Relaxed structures: MgGa2Te4

Hydrostatic pressure was applied to MgGa2Te4. The atoms and the lattice relaxed at each pressure.

MgGa2Te4 (I422), unstable to distortion according to a learned potential, relaxed in PBEsol (VASP):
{"group": "I422", "cell": {"a": 7.789, "c": 6.561}, "sites": [["Ga", "4c", 0, 0.5, 0], ["Mg", "2a", 0, 0, 0], ["Te", "8j", 0.1879, 0.3121, 0.75]]}

MgGa2Te4 (I422), unstable to distortion according to a learned potential, relaxed in BEEF-vdW (VASP):
{"group": "I422", "cell": {"a": 8.044, "c": 6.749}, "sites": [["Ga", "4c", 0, 0.5, 0], ["Mg", "2a", 0, 0, 0], ["Te", "8j", 0.1831, 0.3169, 0.75]]}

MgGa2Te4 (I422), unstable to distortion according to a learned potential, relaxed in LDA (SIESTA):
{"group": "I422", "cell": {"a": 7.778, "c": 6.558}, "sites": [["Ga", "4c", 0, 0.5, 0], ["Mg", "2a", 0, 0, 0], ["Te", "8j", 0.1877, 0.3123, 0.75]]}

MgGa2Te4 (I422), at 2 GPa, relaxed in r2SCAN (VASP):
{"group": "I422", "cell": {"a": 7.769, "c": 6.576}, "sites": [["Ga", "4c", 0, 0.5, 0], ["Mg", "2a", 0, 0, 0], ["Te", "8j", 0.1858, 0.3142, 0.75]]}

MgGa2Te4 (I422), at 2 GPa, relaxed in PBEsol (VASP):
{"group": "I422", "cell": {"a": 7.634, "c": 6.485}, "sites": [["Ga", "4c", 0, 0.5, 0], ["Mg", "2a", 0, 0, 0], ["Te", "8j", 0.1916, 0.3084, 0.75]]}

MgGa2Te4 (I422), at 2 GPa, relaxed in LDA (SIESTA):
{"group": "I422", "cell": {"a": 7.625, "c": 6.491}, "sites": [["Ga", "4c", 0, 0.5, 0], ["Mg", "2a", 0, 0, 0], ["Te", "8j", 0.1912, 0.3088, 0.75]]}

MgGa2Te4 (I422), at 4 GPa, relaxed in r2SCAN (VASP):
{"group": "I422", "cell": {"a": 7.637, "c": 6.512}, "sites": [["Ga", "4c", 0, 0.5, 0], ["Mg", "2a", 0, 0, 0], ["Te", "8j", 0.1886, 0.3114, 0.75]]}

MgGa2Te4 (I422), at 4 GPa, relaxed in PBEsol (VASP):
{"group": "I422", "cell": {"a": 7.511, "c": 6.427}, "sites": [["Ga", "4c", 0, 0.5, 0], ["Mg", "2a", 0, 0, 0], ["Te", "8j", 0.1944, 0.3056, 0.75]]}

MgGa2Te4 (I422), at 4 GPa, relaxed in LDA (SIESTA):
{"group": "I422", "cell": {"a": 7.505, "c": 6.436}, "sites": [["Ga", "4c", 0, 0.5, 0], ["Mg", "2a", 0, 0, 0], ["Te", "8j", 0.1938, 0.3062, 0.75]]}

MgGa2Te4 (I422), at 6 GPa, relaxed in r2SCAN (VASP):
{"group": "I422", "cell": {"a": 7.529, "c": 6.455}, "sites": [["Ga", "4c", 0, 0.5, 0], ["Mg", "2a", 0, 0, 0], ["Te", "8j", 0.191, 0.309, 0.75]]}

MgGa2Te4 (I422), at 6 GPa, relaxed in PBEsol (VASP):
{"group": "I422", "cell": {"a": 7.408, "c": 6.38}, "sites": [["Ga", "4c", 0, 0.5, 0], ["Mg", "2a", 0, 0, 0], ["Te", "8j", 0.1967, 0.3033, 0.75]]}

MgGa2Te4 (I422), at 6 GPa, relaxed in BEEF-vdW (VASP):
{"group": "I422", "cell": {"a": 7.559, "c": 6.514}, "sites": [["Ga", "4c", 0, 0.5, 0], ["Mg", "2a", 0, 0, 0], ["Te", "8j", 0.1939, 0.3061, 0.75]]}

MgGa2Te4 (I422), at 6 GPa, relaxed in LDA (SIESTA):
{"group": "I422", "cell": {"a": 7.405, "c": 6.39}, "sites": [["Ga", "4c", 0, 0.5, 0], ["Mg", "2a", 0, 0, 0], ["Te", "8j", 0.1961, 0.3039, 0.75]]}
